Relaxed crystal structures

PdTi7Ge16O48 (P2), relaxed in HSE06:
{"group": "P2", "cell": {"a": 9.972, "b": 8.856, "c": 11.135, "beta": 110.15}, "sites": [["Pd", "1a", 0, 0.0827, 0], ["Ti", "1b", 0, 0.1022, 0.5], ["Ti", "1c", 0.5, 0.6012, 0], ["Ti", "1d", 0.5, 0.6018, 0.5], ["Ti", "2e", -0.0002, 0.8951, 0.2515], ["Ti", "2e", 0.4984, 0.3992, 0.248], ["Ge", "2e", 0.2012, 0.4036, 0.0023], ["Ge", "2e", 0.2057, 0.4141, 0.5055], ["Ge", "2e", 0.2032, 0.5818, 0.2522], ["Ge", "2e", 0.2051, 0.5845, 0.7558], ["Ge", "2e", 0.7019, 0.915, 0.0024], ["Ge", "2e", 0.7048, 0.9148, 0.505], ["Ge", "2e", 0.7046, 0.0863, 0.2543], ["Ge", "2e", 0.7079, 0.0896, 0.7571], ["O", "2e", 0.103, 0.0732, 0.1882], ["O", "2e", 0.1082, 0.066, 0.6863], ["O", "2e", 0.1071, 0.9303, 0.4358], ["O", "2e", 0.1085, 0.9222, 0.9413], ["O", "2e", 0.6073, 0.5669, 0.1859], ["O", "2e", 0.6088, 0.5678, 0.6878], ["O", "2e", 0.607, 0.4335, 0.4358], ["O", "2e", 0.6104, 0.4312, 0.9378], ["O", "2e", 0.1328, 0.5096, 0.0992], ["O", "2e", 0.1363, 0.5232, 0.5992], ["O", "2e", 0.1356, 0.4774, 0.3498], ["O", "2e", 0.134, 0.479, 0.8494], ["O", "2e", 0.6341, 0.0195, 0.0993], ["O", "2e", 0.6406, 0.0268, 0.6005], ["O", "2e", 0.6359, 0.978, 0.3492], ["O", "2e", 0.6363, 0.9764, 0.8461], ["O", "2e", 0.1539, 0.2136, 0.9878], ["O", "2e", 0.1408, 0.23, 0.4987], ["O", "2e", 0.1374, 0.7664, 0.2446], ["O", "2e", 0.1428, 0.7699, 0.7495], ["O", "2e", 0.6389, 0.7307, 0.9962], ["O", "2e", 0.6402, 0.7314, 0.4991], ["O", "2e", 0.6397, 0.2698, 0.2473], ["O", "2e", 0.642, 0.272, 0.7481]]}

Ti7Ge16OsO48 (P2), relaxed in HSE06:
{"group": "P2", "cell": {"a": 9.999, "b": 8.875, "c": 11.149, "beta": 110.24}, "sites": [["Os", "1a", 0, 0.0872, 0], ["Ti", "1b", 0, 0.1028, 0.5], ["Ti", "1c", 0.5, 0.6023, 0], ["Ti", "1d", 0.5, 0.6029, 0.5], ["Ti", "2e", -0.0021, 0.8938, 0.2524], ["Ti", "2e", 0.4992, 0.4001, 0.2486], ["Ge", "2e", 0.2033, 0.407, 0.003], ["Ge", "2e", 0.2058, 0.4136, 0.5049], ["Ge", "2e", 0.2034, 0.5831, 0.2527], ["Ge", "2e", 0.2054, 0.584, 0.7547], ["Ge", "2e", 0.7004, 0.9167, 0.0045], ["Ge", "2e", 0.705, 0.915, 0.5051], ["Ge", "2e", 0.7045, 0.0879, 0.2552], ["Ge", "2e", 0.7047, 0.0884, 0.7561], ["O", "2e", 0.1064, 0.0704, 0.1867], ["O", "2e", 0.1085, 0.0666, 0.6863], ["O", "2e", 0.1074, 0.9315, 0.4363], ["O", "2e", 0.1111, 0.9275, 0.9365], ["O", "2e", 0.6075, 0.5677, 0.1867], ["O", "2e", 0.6089, 0.5679, 0.687], ["O", "2e", 0.6073, 0.4343, 0.4361], ["O", "2e", 0.6089, 0.4343, 0.9367], ["O", "2e", 0.1345, 0.5137, 0.099], ["O", "2e", 0.1361, 0.5213, 0.5986], ["O", "2e", 0.1362, 0.4764, 0.349], ["O", "2e", 0.1352, 0.4804, 0.8495], ["O", "2e", 0.6316, 0.0213, 0.1003], ["O", "2e", 0.639, 0.0251, 0.6001], ["O", "2e", 0.6358, 0.9803, 0.35], ["O", "2e", 0.6364, 0.9754, 0.8473], ["O", "2e", 0.1551, 0.2183, 0.9913], ["O", "2e", 0.1405, 0.23, 0.4982], ["O", "2e", 0.1366, 0.7665, 0.2459], ["O", "2e", 0.142, 0.7689, 0.7454], ["O", "2e", 0.639, 0.7322, 0.9986], ["O", "2e", 0.6399, 0.7321, 0.4984], ["O", "2e", 0.6407, 0.2715, 0.2483], ["O", "2e", 0.6401, 0.271, 0.7483]]}

Ti8Ge16O47Te (P1), relaxed in HSE06:
{"group": "P1", "cell": {"a": 10.052, "b": 8.88, "c": 11.213, "alpha": 89.73, "beta": 109.72, "gamma": 90.37}, "sites": [["Te", "1a", 0.088, 0.6409, 0.0481], ["Ti", "1a", -0.0008, 0.1043, 0.002], ["Ti", "1a", 0, 0.1103, 0.51], ["Ti", "1a", 0.503, 0.6046, -0.0039], ["Ti", "1a", 0.506, 0.6044, 0.502], ["Ti", "1a", -0.0051, 0.9132, 0.2621], ["Ti", "1a", 0.0003, 0.8985, 0.7539], ["Ti", "1a", 0.4979, 0.4011, 0.247], ["Ti", "1a", 0.4992, 0.3948, 0.7455], ["Ge", "1a", 0.202, 0.4195, -0.011], ["Ge", "1a", 0.2065, 0.4257, 0.502], ["Ge", "1a", 0.2205, 0.6208, 0.2731], ["Ge", "1a", 0.2107, 0.5902, 0.7485], ["Ge", "1a", 0.7102, 0.9078, 0.0097], ["Ge", "1a", 0.7073, 0.9128, 0.5107], ["Ge", "1a", 0.6987, 0.0826, 0.2564], ["Ge", "1a", 0.704, 0.0806, 0.7588], ["Ge", "1a", 0.7852, 0.402, 0.9868], ["Ge", "1a", 0.7922, 0.4119, 0.4879], ["Ge", "1a", 0.7947, 0.5805, 0.7368], ["Ge", "1a", 0.7962, 0.5793, 0.2378], ["Ge", "1a", 0.2992, 0.924, 0.9956], ["Ge", "1a", 0.2837, 0.9105, 0.4837], ["Ge", "1a", 0.2937, 0.0847, 0.7405], ["Ge", "1a", 0.2917, 0.0935, 0.2466], ["O", "1a", 0.1055, 0.0694, 0.1874], ["O", "1a", 0.1064, 0.071, 0.689], ["O", "1a", 0.0989, 0.9538, 0.4466], ["O", "1a", 0.1124, 0.9487, 0.9347], ["O", "1a", 0.6099, 0.5662, 0.1834], ["O", "1a", 0.6103, 0.5615, 0.6844], ["O", "1a", 0.6076, 0.4329, 0.4311], ["O", "1a", 0.6018, 0.4278, 0.9313], ["O", "1a", 0.8901, 0.0626, 0.8169], ["O", "1a", 0.886, 0.0672, 0.315], ["O", "1a", 0.8927, 0.934, 0.5721], ["O", "1a", 0.8962, 0.9325, 0.0715], ["O", "1a", 0.3966, 0.5719, 0.8115], ["O", "1a", 0.4021, 0.5778, 0.3189], ["O", "1a", 0.3932, 0.435, 0.5612], ["O", "1a", 0.389, 0.4414, 0.0603], ["O", "1a", 0.1476, 0.5561, 0.5877], ["O", "1a", 0.1471, 0.485, 0.3458], ["O", "1a", 0.1509, 0.4472, 0.8249], ["O", "1a", 0.6363, 0.0052, 0.1059], ["O", "1a", 0.6351, 0.0128, 0.6057], ["O", "1a", 0.636, 0.9752, 0.3556], ["O", "1a", 0.6375, 0.974, 0.856], ["O", "1a", 0.8562, 0.4868, 0.8813], ["O", "1a", 0.8657, 0.5068, 0.3897], ["O", "1a", 0.8666, 0.4873, 0.6381], ["O", "1a", 0.8566, 0.4674, 0.1408], ["O", "1a", 0.3621, 0.0376, 0.8997], ["O", "1a", 0.3555, 0.0414, 0.4046], ["O", "1a", 0.3503, 0.9693, 0.6442], ["O", "1a", 0.3597, 0.9846, 0.1519], ["O", "1a", 0.1329, 0.2414, 1.0027], ["O", "1a", 0.126, 0.2515, 0.5024], ["O", "1a", 0.1734, 0.8038, 0.3106], ["O", "1a", 0.1416, 0.7678, 0.76], ["O", "1a", 0.6579, 0.7194, 1.0007], ["O", "1a", 0.6553, 0.7251, 0.5051], ["O", "1a", 0.6302, 0.2642, 0.2419], ["O", "1a", 0.637, 0.2629, 0.7472], ["O", "1a", 0.85, 0.2187, 0.0014], ["O", "1a", 0.8463, 0.225, 0.5015], ["O", "1a", 0.8673, 0.762, 0.7641], ["O", "1a", 0.8751, 0.7596, 0.2547], ["O", "1a", 0.3817, 0.7495, -0.0007], ["O", "1a", 0.3791, 0.7391, 0.511], ["O", "1a", 0.3579, 0.2682, 0.7417], ["O", "1a", 0.3552, 0.2776, 0.2484]]}

Ti8Ge16O47Se (P1), relaxed in HSE06:
{"group": "P1", "cell": {"a": 10.029, "b": 8.866, "c": 11.202, "alpha": 89.54, "beta": 109.87, "gamma": 90.11}, "sites": [["Se", "1a", 0.1, 0.6145, 0.051], ["Ti", "1a", -0.0003, 0.102, 0.003], ["Ti", "1a", 0.0003, 0.1064, 0.5073], ["Ti", "1a", 0.5024, 0.6039, -0.005], ["Ti", "1a", 0.5021, 0.6046, 0.4982], ["Ti", "1a", -0.0007, 0.9057, 0.2599], ["Ti", "1a", 0.0002, 0.8964, 0.755], ["Ti", "1a", 0.4993, 0.3993, 0.2462], ["Ti", "1a", 0.4994, 0.3968, 0.7449], ["Ge", "1a", 0.2041, 0.4145, -0.011], ["Ge", "1a", 0.2052, 0.4217, 0.4993], ["Ge", "1a", 0.2142, 0.6092, 0.2624], ["Ge", "1a", 0.2082, 0.5861, 0.7464], ["Ge", "1a", 0.7113, 0.908, 0.0104], ["Ge", "1a", 0.7073, 0.9132, 0.5103], ["Ge", "1a", 0.7028, 0.0826, 0.2574], ["Ge", "1a", 0.7046, 0.0814, 0.7588], ["Ge", "1a", 0.7879, 0.405, 0.9878], ["Ge", "1a", 0.7932, 0.4127, 0.4889], ["Ge", "1a", 0.793, 0.5828, 0.7366], ["Ge", "1a", 0.7954, 0.581, 0.2379], ["Ge", "1a", 0.2986, 0.9218, 0.9982], ["Ge", "1a", 0.2926, 0.9177, 0.4963], ["Ge", "1a", 0.2939, 0.089, 0.7458], ["Ge", "1a", 0.2919, 0.0914, 0.2474], ["O", "1a", 0.1054, 0.0724, 0.189], ["O", "1a", 0.1074, 0.0682, 0.6894], ["O", "1a", 0.1061, 0.9437, 0.4469], ["O", "1a", 0.1113, 0.9396, 0.9378], ["O", "1a", 0.6087, 0.5657, 0.1824], ["O", "1a", 0.6077, 0.5638, 0.682], ["O", "1a", 0.6076, 0.4333, 0.4311], ["O", "1a", 0.6032, 0.4287, 0.9309], ["O", "1a", 0.8913, 0.0636, 0.8171], ["O", "1a", 0.8898, 0.0662, 0.3183], ["O", "1a", 0.8933, 0.9326, 0.5709], ["O", "1a", 0.8976, 0.9302, 0.07], ["O", "1a", 0.3951, 0.572, 0.8096], ["O", "1a", 0.3983, 0.575, 0.3149], ["O", "1a", 0.3923, 0.435, 0.5589], ["O", "1a", 0.3908, 0.4371, 0.059], ["O", "1a", 0.1441, 0.549, 0.5858], ["O", "1a", 0.1436, 0.4788, 0.3418], ["O", "1a", 0.1493, 0.445, 0.8252], ["O", "1a", 0.6385, 0.0068, 0.1066], ["O", "1a", 0.6351, 0.0125, 0.606], ["O", "1a", 0.6357, 0.9792, 0.3559], ["O", "1a", 0.6377, 0.9772, 0.8571], ["O", "1a", 0.8566, 0.4917, 0.8821], ["O", "1a", 0.866, 0.5068, 0.3897], ["O", "1a", 0.866, 0.4897, 0.6385], ["O", "1a", 0.8591, 0.4728, 0.1408], ["O", "1a", 0.3611, 0.0408, 0.9052], ["O", "1a", 0.3577, 0.0384, 0.4059], ["O", "1a", 0.3597, 0.9739, 0.6544], ["O", "1a", 0.3596, 0.9779, 0.1554], ["O", "1a", 0.1363, 0.2361, 1.0021], ["O", "1a", 0.1307, 0.2441, 0.5009], ["O", "1a", 0.1586, 0.7924, 0.2837], ["O", "1a", 0.1388, 0.7639, 0.7572], ["O", "1a", 0.655, 0.7207, 0.999], ["O", "1a", 0.6494, 0.727, 0.5015], ["O", "1a", 0.6348, 0.2655, 0.243], ["O", "1a", 0.6369, 0.2644, 0.7456], ["O", "1a", 0.8528, 0.2209, 0.0024], ["O", "1a", 0.852, 0.2265, 0.5047], ["O", "1a", 0.8623, 0.7653, 0.7611], ["O", "1a", 0.8681, 0.7628, 0.2539], ["O", "1a", 0.3778, 0.7462, -0.0012], ["O", "1a", 0.3701, 0.739, 0.505], ["O", "1a", 0.3572, 0.2717, 0.7434], ["O", "1a", 0.3576, 0.2743, 0.2483]]}

PtTi8Ge16O47 (P1), relaxed in HSE06:
{"group": "P1", "cell": {"a": 10.029, "b": 8.862, "c": 11.167, "alpha": 89.48, "beta": 110.06, "gamma": 90.13}, "sites": [["Pt", "1a", 0.0514, 0.5673, 0.0433], ["Ti", "1a", 0.0038, 0.1007, 0.002], ["Ti", "1a", 0, 0.1065, 0.5051], ["Ti", "1a", 0.4978, 0.6044, -0.0039], ["Ti", "1a", 0.4976, 0.6046, 0.4944], ["Ti", "1a", 0.002, 0.9027, 0.2581], ["Ti", "1a", 0.0012, 0.8974, 0.7534], ["Ti", "1a", 0.4978, 0.4001, 0.2464], ["Ti", "1a", 0.4992, 0.3981, 0.745], ["Ge", "1a", 0.2016, 0.4129, -0.0087], ["Ge", "1a", 0.2051, 0.4201, 0.4978], ["Ge", "1a", 0.2058, 0.5956, 0.2449], ["Ge", "1a", 0.2061, 0.5813, 0.7466], ["Ge", "1a", 0.7086, 0.9139, 0.009], ["Ge", "1a", 0.7062, 0.9157, 0.5096], ["Ge", "1a", 0.7051, 0.0876, 0.2582], ["Ge", "1a", 0.7079, 0.0883, 0.7581], ["Ge", "1a", 0.7851, 0.4055, 0.9901], ["Ge", "1a", 0.7931, 0.4146, 0.492], ["Ge", "1a", 0.7884, 0.5927, 0.7343], ["Ge", "1a", 0.792, 0.589, 0.2418], ["Ge", "1a", 0.2956, 0.9168, 0.9997], ["Ge", "1a", 0.2932, 0.9161, 0.498], ["Ge", "1a", 0.2958, 0.0851, 0.7479], ["Ge", "1a", 0.2933, 0.0886, 0.248], ["O", "1a", 0.1064, 0.071, 0.1892], ["O", "1a", 0.1093, 0.0649, 0.6903], ["O", "1a", 0.1069, 0.9399, 0.4445], ["O", "1a", 0.1083, 0.93, 0.9401], ["O", "1a", 0.6062, 0.5688, 0.1835], ["O", "1a", 0.6052, 0.5677, 0.6833], ["O", "1a", 0.6076, 0.4349, 0.4335], ["O", "1a", 0.6021, 0.4292, 0.9333], ["O", "1a", 0.8944, 0.0677, 0.8161], ["O", "1a", 0.8919, 0.0711, 0.3188], ["O", "1a", 0.8929, 0.934, 0.5684], ["O", "1a", 0.8956, 0.9292, 0.067], ["O", "1a", 0.394, 0.5712, 0.8092], ["O", "1a", 0.3944, 0.5726, 0.3112], ["O", "1a", 0.3929, 0.4341, 0.5599], ["O", "1a", 0.3899, 0.4357, 0.0606], ["O", "1a", 0.1426, 0.5451, 0.5853], ["O", "1a", 0.1437, 0.4752, 0.3409], ["O", "1a", 0.1541, 0.4354, 0.825], ["O", "1a", 0.6393, 0.0184, 0.1046], ["O", "1a", 0.6366, 0.0216, 0.604], ["O", "1a", 0.6359, 0.9817, 0.3542], ["O", "1a", 0.6382, 0.985, 0.8552], ["O", "1a", 0.8547, 0.5214, 0.8931], ["O", "1a", 0.8647, 0.5118, 0.393], ["O", "1a", 0.8645, 0.4881, 0.645], ["O", "1a", 0.8574, 0.4914, 0.1382], ["O", "1a", 0.3618, 0.0312, 0.9066], ["O", "1a", 0.3593, 0.0342, 0.4068], ["O", "1a", 0.361, 0.969, 0.6567], ["O", "1a", 0.3601, 0.9723, 0.1573], ["O", "1a", 0.1455, 0.2234, 0.9999], ["O", "1a", 0.1354, 0.2402, 0.5031], ["O", "1a", 0.1489, 0.7821, 0.2707], ["O", "1a", 0.1331, 0.7583, 0.7552], ["O", "1a", 0.6422, 0.7301, 0.9967], ["O", "1a", 0.6464, 0.7298, 0.5019], ["O", "1a", 0.6392, 0.2711, 0.2457], ["O", "1a", 0.6467, 0.2741, 0.7497], ["O", "1a", 0.8598, 0.2284, 0.003], ["O", "1a", 0.8564, 0.2301, 0.5076], ["O", "1a", 0.8553, 0.7745, 0.7563], ["O", "1a", 0.8603, 0.7711, 0.255], ["O", "1a", 0.3636, 0.7358, 0.0003], ["O", "1a", 0.3661, 0.7366, 0.5025], ["O", "1a", 0.3648, 0.2654, 0.7466], ["O", "1a", 0.3606, 0.2704, 0.2503]]}

Ti8SnGe16O47 (P1), relaxed in HSE06:
{"group": "P1", "cell": {"a": 9.982, "b": 8.927, "c": 11.171, "alpha": 89.81, "beta": 109.46, "gamma": 90.42}, "sites": [["Sn", "1a", 0.0349, 0.657, 0.0228], ["Ti", "1a", 0.0029, 0.1043, 0.0032], ["Ti", "1a", 0.0001, 0.1108, 0.5114], ["Ti", "1a", 0.497, 0.6034, -0.0044], ["Ti", "1a", 0.5031, 0.6033, 0.4964], ["Ti", "1a", -0.0033, 0.9149, 0.2643], ["Ti", "1a", 0.0005, 0.8991, 0.7521], ["Ti", "1a", 0.4946, 0.4024, 0.2432], ["Ti", "1a", 0.4981, 0.3961, 0.7432], ["Ge", "1a", 0.1916, 0.4281, -0.0092], ["Ge", "1a", 0.2046, 0.4256, 0.4989], ["Ge", "1a", 0.21, 0.6141, 0.2576], ["Ge", "1a", 0.208, 0.5864, 0.7467], ["Ge", "1a", 0.7038, 0.916, 0.0089], ["Ge", "1a", 0.7047, 0.9147, 0.5113], ["Ge", "1a", 0.698, 0.0867, 0.2583], ["Ge", "1a", 0.7064, 0.087, 0.7594], ["Ge", "1a", 0.7828, 0.4007, 0.9786], ["Ge", "1a", 0.7935, 0.4111, 0.482], ["Ge", "1a", 0.7932, 0.5839, 0.7276], ["Ge", "1a", 0.802, 0.5811, 0.2332], ["Ge", "1a", 0.3012, 0.9212, 0.997], ["Ge", "1a", 0.2811, 0.9036, 0.4799], ["Ge", "1a", 0.2967, 0.0788, 0.7397], ["Ge", "1a", 0.2947, 0.091, 0.2487], ["O", "1a", 0.1071, 0.0674, 0.1881], ["O", "1a", 0.1082, 0.0687, 0.6918], ["O", "1a", 0.0968, 0.9552, 0.4473], ["O", "1a", 0.1124, 0.9371, 0.9405], ["O", "1a", 0.6161, 0.5629, 0.1783], ["O", "1a", 0.6104, 0.5593, 0.6818], ["O", "1a", 0.6096, 0.4366, 0.4282], ["O", "1a", 0.6014, 0.4311, 0.9323], ["O", "1a", 0.893, 0.0628, 0.8186], ["O", "1a", 0.8861, 0.0698, 0.3162], ["O", "1a", 0.8917, 0.9358, 0.5723], ["O", "1a", 0.8907, 0.9362, 0.0725], ["O", "1a", 0.3961, 0.5708, 0.8097], ["O", "1a", 0.3998, 0.5759, 0.3161], ["O", "1a", 0.3929, 0.4329, 0.5608], ["O", "1a", 0.388, 0.443, 0.0612], ["O", "1a", 0.1472, 0.5577, 0.5846], ["O", "1a", 0.1454, 0.48, 0.3428], ["O", "1a", 0.1546, 0.4406, 0.823], ["O", "1a", 0.631, 0.0101, 0.1075], ["O", "1a", 0.6348, 0.0187, 0.6067], ["O", "1a", 0.6338, 0.9793, 0.3569], ["O", "1a", 0.6349, 0.985, 0.856], ["O", "1a", 0.8599, 0.4958, 0.8789], ["O", "1a", 0.8704, 0.4902, 0.3774], ["O", "1a", 0.8701, 0.4945, 0.6303], ["O", "1a", 0.8703, 0.5055, 0.1185], ["O", "1a", 0.3658, 0.0267, 0.8985], ["O", "1a", 0.3566, 0.0384, 0.4063], ["O", "1a", 0.3483, 0.9617, 0.6419], ["O", "1a", 0.3618, 0.9814, 0.1533], ["O", "1a", 0.1336, 0.2364, 0.9984], ["O", "1a", 0.1274, 0.2512, 0.5064], ["O", "1a", 0.1737, 0.8025, 0.314], ["O", "1a", 0.1372, 0.7634, 0.7582], ["O", "1a", 0.6402, 0.7319, 0.9951], ["O", "1a", 0.6558, 0.7272, 0.5052], ["O", "1a", 0.6334, 0.2683, 0.2416], ["O", "1a", 0.6491, 0.2721, 0.7535], ["O", "1a", 0.8536, 0.2239, 0.0071], ["O", "1a", 0.8456, 0.225, 0.5043], ["O", "1a", 0.8627, 0.7651, 0.7611], ["O", "1a", 0.875, 0.7619, 0.2578], ["O", "1a", 0.3591, 0.7357, 0.0028], ["O", "1a", 0.3808, 0.7361, 0.5129], ["O", "1a", 0.367, 0.2596, 0.7436], ["O", "1a", 0.3576, 0.2738, 0.2494]]}

Ti8Ge16O47Se (P1), relaxed in HSE06:
{"group": "P1", "cell": {"a": 9.984, "b": 9.043, "c": 11.102, "alpha": 89.95, "beta": 109.99, "gamma": 89.16}, "sites": [["Se", "1a", 0.1528, 0.2279, 0.9279], ["Ti", "1a", 0.9806, 0.0838, -0.008], ["Ti", "1a", 0.002, 0.1076, 0.4948], ["Ti", "1a", 0.5049, 0.6065, 0.0082], ["Ti", "1a", 0.5041, 0.6072, 0.507], ["Ti", "1a", -0.0001, 0.897, 0.2502], ["Ti", "1a", -0.0004, 0.8901, 0.7389], ["Ti", "1a", 0.4986, 0.3994, 0.2544], ["Ti", "1a", 0.4997, 0.395, 0.7552], ["Ge", "1a", 0.2036, 0.4534, 0.0093], ["Ge", "1a", 0.2031, 0.4183, 0.5145], ["Ge", "1a", 0.207, 0.5961, 0.2688], ["Ge", "1a", 0.2096, 0.6037, 0.7585], ["Ge", "1a", 0.6983, 0.9095, 0.0005], ["Ge", "1a", 0.703, 0.9121, 0.4987], ["Ge", "1a", 0.7014, 0.0868, 0.2501], ["Ge", "1a", 0.6935, 0.0794, 0.7467], ["Ge", "1a", 0.7975, 0.4116, 1.0007], ["Ge", "1a", 0.7963, 0.4104, 0.4995], ["Ge", "1a", 0.8019, 0.5784, 0.7498], ["Ge", "1a", 0.8031, 0.5823, 0.2525], ["Ge", "1a", 0.2963, 0.9185, 0.9897], ["Ge", "1a", 0.2985, 0.9217, 0.4897], ["Ge", "1a", 0.2945, 0.0891, 0.7406], ["Ge", "1a", 0.2912, 0.0929, 0.2351], ["O", "1a", 0.1044, 0.0688, 0.1753], ["O", "1a", 0.107, 0.0694, 0.6768], ["O", "1a", 0.1102, 0.9406, 0.433], ["O", "1a", 0.1076, 0.9229, 0.9269], ["O", "1a", 0.6164, 0.5677, 0.194], ["O", "1a", 0.6137, 0.5642, 0.69], ["O", "1a", 0.6093, 0.4347, 0.4402], ["O", "1a", 0.6106, 0.4318, 0.9406], ["O", "1a", 0.8801, 0.0489, 0.8088], ["O", "1a", 0.8892, 0.0646, 0.3081], ["O", "1a", 0.8894, 0.9349, 0.5586], ["O", "1a", 0.8873, 0.9269, 0.0611], ["O", "1a", 0.3945, 0.5671, 0.8206], ["O", "1a", 0.3925, 0.5666, 0.3235], ["O", "1a", 0.39, 0.4408, 0.5716], ["O", "1a", 0.3936, 0.46, 0.0759], ["O", "1a", 0.1306, 0.5186, 0.1194], ["O", "1a", 0.1345, 0.4973, 0.6236], ["O", "1a", 0.1325, 0.5103, 0.3693], ["O", "1a", 0.1373, 0.5707, 0.8769], ["O", "1a", 0.6356, 0.0281, 0.0923], ["O", "1a", 0.6304, 0.0225, 0.5893], ["O", "1a", 0.6366, 0.9703, 0.3408], ["O", "1a", 0.632, 0.9661, 0.8421], ["O", "1a", 0.8662, 0.522, 0.9086], ["O", "1a", 0.8669, 0.5242, 0.411], ["O", "1a", 0.8647, 0.4572, 0.6598], ["O", "1a", 0.8659, 0.4639, 0.1596], ["O", "1a", 0.37, -0.003, 0.885], ["O", "1a", 0.3624, 0.0209, 0.3885], ["O", "1a", 0.368, 1.0029, 0.638], ["O", "1a", 0.366, 0.9895, 0.1424], ["O", "1a", 0.1358, 0.2389, 0.489], ["O", "1a", 0.1493, 0.7804, 0.2499], ["O", "1a", 0.1473, 0.785, 0.7196], ["O", "1a", 0.649, 0.7275, 1.0039], ["O", "1a", 0.641, 0.732, 0.4985], ["O", "1a", 0.6339, 0.2664, 0.2466], ["O", "1a", 0.6356, 0.262, 0.7482], ["O", "1a", 0.8617, 0.2294, 0], ["O", "1a", 0.8567, 0.2293, 0.4956], ["O", "1a", 0.8717, 0.7538, 0.7449], ["O", "1a", 0.8736, 0.76, 0.2567], ["O", "1a", 0.374, 0.7417, 0.0105], ["O", "1a", 0.3655, 0.74, 0.5082], ["O", "1a", 0.3625, 0.2689, 0.7572], ["O", "1a", 0.3569, 0.2734, 0.2507]]}

PbTi8Ge15O48 (P1), relaxed in HSE06:
{"group": "P1", "cell": {"a": 9.995, "b": 8.922, "c": 11.17, "alpha": 89.71, "beta": 109.91, "gamma": 89.57}, "sites": [["Pb", "1a", 0.1873, 0.4252, -0.0021], ["Ti", "1a", 0.9905, 0.0894, -0.0001], ["Ti", "1a", 0.0016, 0.1072, 0.5055], ["Ti", "1a", 0.5025, 0.6043, -0.002], ["Ti", "1a", 0.5056, 0.606, 0.5003], ["Ti", "1a", 0.0007, 0.9032, 0.2589], ["Ti", "1a", 0, 0.8954, 0.7518], ["Ti", "1a", 0.5013, 0.4018, 0.2461], ["Ti", "1a", 0.4993, 0.3976, 0.7464], ["Ge", "1a", 0.2041, 0.4248, 0.4993], ["Ge", "1a", 0.2119, 0.607, 0.2611], ["Ge", "1a", 0.2105, 0.6028, 0.742], ["Ge", "1a", 0.7057, 0.9088, 0.0097], ["Ge", "1a", 0.7084, 0.909, 0.5077], ["Ge", "1a", 0.7029, 0.082, 0.258], ["Ge", "1a", 0.6976, 0.0771, 0.7548], ["Ge", "1a", 0.7933, 0.4059, 0.9918], ["Ge", "1a", 0.7916, 0.4064, 0.4887], ["Ge", "1a", 0.8026, 0.5739, 0.7425], ["Ge", "1a", 0.8017, 0.5806, 0.2432], ["Ge", "1a", 0.2935, 0.9189, 0.9961], ["Ge", "1a", 0.2992, 0.9259, 0.4958], ["Ge", "1a", 0.292, 0.0937, 0.7461], ["Ge", "1a", 0.2883, 0.0959, 0.2416], ["O", "1a", 0.1019, 0.0709, 0.1875], ["O", "1a", 0.1048, 0.0761, 0.6882], ["O", "1a", 0.1111, 0.946, 0.4446], ["O", "1a", 0.1055, 0.9248, 0.9382], ["O", "1a", 0.6151, 0.5671, 0.1883], ["O", "1a", 0.6149, 0.5617, 0.6861], ["O", "1a", 0.606, 0.4326, 0.4318], ["O", "1a", 0.6086, 0.4338, 0.9307], ["O", "1a", 0.8845, 0.0551, 0.8136], ["O", "1a", 0.8903, 0.0644, 0.3164], ["O", "1a", 0.8942, 0.932, 0.568], ["O", "1a", 0.8927, 0.9263, 0.0704], ["O", "1a", 0.3959, 0.573, 0.8108], ["O", "1a", 0.3969, 0.5747, 0.315], ["O", "1a", 0.3925, 0.4385, 0.5614], ["O", "1a", 0.4069, 0.4445, 0.0638], ["O", "1a", 0.132, 0.5838, 0.0987], ["O", "1a", 0.1459, 0.5598, 0.5818], ["O", "1a", 0.1424, 0.478, 0.3405], ["O", "1a", 0.1234, 0.4852, 0.814], ["O", "1a", 0.6349, 0.0129, 0.1047], ["O", "1a", 0.6314, 0.0053, 0.6025], ["O", "1a", 0.6352, 0.9745, 0.353], ["O", "1a", 0.633, 0.9738, 0.8547], ["O", "1a", 0.8742, 0.4958, 0.8952], ["O", "1a", 0.8693, 0.5026, 0.3947], ["O", "1a", 0.8641, 0.4687, 0.6427], ["O", "1a", 0.8662, 0.4744, 0.1445], ["O", "1a", 0.3575, 0.0361, 0.9037], ["O", "1a", 0.3583, 0.0461, 0.4016], ["O", "1a", 0.3635, 0.9882, 0.6521], ["O", "1a", 0.3574, 0.9787, 0.1527], ["O", "1a", 0.1263, 0.2116, 0.9886], ["O", "1a", 0.1289, 0.2492, 0.5013], ["O", "1a", 0.1584, 0.7898, 0.2743], ["O", "1a", 0.1525, 0.7861, 0.7479], ["O", "1a", 0.6525, 0.7236, 1.0031], ["O", "1a", 0.6531, 0.723, 0.4995], ["O", "1a", 0.6349, 0.2642, 0.2465], ["O", "1a", 0.6332, 0.2607, 0.7435], ["O", "1a", 0.8498, 0.2196, 0.0015], ["O", "1a", 0.8468, 0.2199, 0.4989], ["O", "1a", 0.8726, 0.7543, 0.7553], ["O", "1a", 0.8736, 0.7607, 0.2608], ["O", "1a", 0.3686, 0.7403, 0.0002], ["O", "1a", 0.3765, 0.7468, 0.5057], ["O", "1a", 0.3558, 0.2765, 0.7501], ["O", "1a", 0.347, 0.2798, 0.234]]}
